Relaxed crystal structures

LaIrSiH (P4/nmm), relaxed in r2SCAN:
{"group": "P4/nmm", "origin": 2, "cell": {"a": 4.099, "c": 8.048}, "sites": [["La", "2c", 0.25, 0.25, 0.3321], ["Ir", "2a", 0.75, 0.25, 0], ["Si", "2c", 0.25, 0.25, 0.8451], ["H", "2b", 0.75, 0.25, 0.5]]}

LaSiH (Cmcm), relaxed in r2SCAN:
{"group": "Cmcm", "cell": {"a": 4.301, "b": 12.537, "c": 4.033}, "sites": [["La", "4c", 0, 0.1457, 0.25], ["Si", "4c", 0, 0.4476, 0.25], ["H", "4c", 0, 0.7439, 0.25]]}

LaBeSiH (P4/nmm), relaxed in r2SCAN:
{"group": "P4/nmm", "origin": 2, "cell": {"a": 4.025, "c": 7.735}, "sites": [["La", "2c", 0.25, 0.25, 0.3189], ["Be", "2a", 0.75, 0.25, 0], ["Si", "2c", 0.25, 0.25, 0.8427], ["H", "2b", 0.75, 0.25, 0.5]]}

LaAlSiH (P3m1), relaxed in r2SCAN:
{"group": "P3m1", "cell": {"a": 4.237, "c": 4.585}, "sites": [["La", "1a", 0, 0, 0], ["Al", "1c", "2/3", "1/3", 0.4993], ["Si", "1b", "1/3", "2/3", 0.5534], ["H", "1c", "2/3", "1/3", 0.1116]]}

LaNiSiH (P-6m2), relaxed in r2SCAN:
{"group": "P-6m2", "cell": {"a": 4.314, "c": 3.803}, "sites": [["La", "1a", 0, 0, 0], ["Ni", "1f", "2/3", "1/3", 0.5], ["Si", "1d", "1/3", "2/3", 0.5], ["H", "1e", "2/3", "1/3", 0]]}

LaNiSiH (P3m1), relaxed in r2SCAN:
{"group": "P3m1", "cell": {"a": 4.067, "c": 4.486}, "sites": [["La", "1a", 0, 0, 0], ["Ni", "1c", "2/3", "1/3", 0.476], ["Si", "1b", "1/3", "2/3", 0.5191], ["H", "1c", "2/3", "1/3", 0.1284]]}

La3SiH4 (P4/mmm), relaxed in r2SCAN:
{"group": "P4/mmm", "cell": {"a": 3.987, "c": 8.82}, "sites": [["La", "1b", 0, 0, 0.5], ["La", "2h", 0.5, 0.5, 0.1793], ["Si", "1a", 0, 0, 0], ["H", "4i", 0, 0.5, 0.3451]]}

CaLaSi2H2 (Amm2), relaxed in r2SCAN:
{"group": "Amm2", "cell": {"a": 3.939, "b": 4.28, "c": 12.354}, "sites": [["La", "2a", 0, 0, 0.151], ["Ca", "2b", 0.5, 0, 0.8456], ["Si", "2a", 0, 0, 0.4396], ["Si", "2b", 0.5, 0, 0.5461], ["H", "2a", 0, 0, 0.7426], ["H", "2b", 0.5, 0, 0.2562]]}

LaYSi2H2 (Amm2), relaxed in r2SCAN:
{"group": "Amm2", "cell": {"a": 3.918, "b": 4.119, "c": 12.361}, "sites": [["La", "2a", 0, 0, 0.155], ["Y", "2b", 0.5, 0, 0.8649], ["Si", "2a", 0, 0, 0.4485], ["Si", "2b", 0.5, 0, 0.5561], ["H", "2a", 0, 0, 0.7632], ["H", "2b", 0.5, 0, 0.2739]]}

La2AlSiH3 (Amm2), relaxed in r2SCAN:
{"group": "Amm2", "cell": {"a": 4.164, "b": 4.281, "c": 12.675}, "sites": [["La", "2a", 0, 0, 0.15], ["La", "2b", 0.5, 0, 0.8499], ["Al", "2a", 0, 0, 0.4448], ["Si", "2b", 0.5, 0, 0.5525], ["H", "2a", 0, 0, 0.7472], ["H", "2b", 0.5, 0, 0.2507], ["H", "2a", 0, 0, 0.9472]]}

La2AlSiH3 (Pm), relaxed in r2SCAN:
{"group": "Pm", "cell": {"a": 4.316, "b": 4.162, "c": 6.657, "beta": 108.75}, "sites": [["La", "1a", 0.152, 0, 0.3], ["La", "1b", 0.848, 0.5, 0.6989], ["Al", "1a", 0.4371, 0, 0.8887], ["Si", "1b", 0.5627, 0.5, 0.1061], ["H", "1a", 0.7464, 0, 0.4941], ["H", "1b", 0.2525, 0.5, 0.5026], ["H", "1a", 0.0023, 0, 0.8924]]}

La2InSiH3 (Amm2), relaxed in r2SCAN:
{"group": "Amm2", "cell": {"a": 4.252, "b": 4.463, "c": 12.533}, "sites": [["La", "2a", 0, 0, 0.152], ["La", "2b", 0.5, 0, 0.8477], ["In", "2a", 0, 0, 0.441], ["Si", "2b", 0.5, 0, 0.5665], ["H", "2a", 0, 0, 0.7488], ["H", "2b", 0.5, 0, 0.2539], ["H", "2a", 0, 0, 0.9479]]}

La2GaSiH3 (Amm2), relaxed in r2SCAN:
{"group": "Amm2", "cell": {"a": 4.125, "b": 4.321, "c": 12.545}, "sites": [["La", "2a", 0, 0, 0.15], ["La", "2b", 0.5, 0, 0.8534], ["Ga", "2a", 0, 0, 0.4439], ["Si", "2b", 0.5, 0, 0.5548], ["H", "2a", 0, 0, 0.7468], ["H", "2b", 0.5, 0, 0.2528], ["H", "2a", 0, 0, 0.9499]]}

La2AlSiH3 (Pm), relaxed in PBEsol:
{"group": "Pm", "cell": {"a": 4.263, "b": 4.141, "c": 6.473, "beta": 109.16}, "sites": [["La", "1a", 0.151, 0, 0.3], ["La", "1b", 0.8502, 0.5, 0.6991], ["Al", "1a", 0.4402, 0, 0.8836], ["Si", "1b", 0.5611, 0.5, 0.1134], ["H", "1a", 0.7483, 0, 0.4968], ["H", "1b", 0.2538, 0.5, 0.5046], ["H", "1a", 0.9732, 0, 0.8947]]}

LaScSi2H2 (Amm2), relaxed in r2SCAN:
{"group": "Amm2", "cell": {"a": 3.824, "b": 3.955, "c": 12.263}, "sites": [["La", "2a", 0, 0, 0.159], ["Sc", "2b", 0.5, 0, 0.8699], ["Si", "2a", 0, 0, 0.4411], ["Si", "2b", 0.5, 0, 0.5494], ["H", "2a", 0, 0, 0.7722], ["H", "2b", 0.5, 0, 0.2819]]}
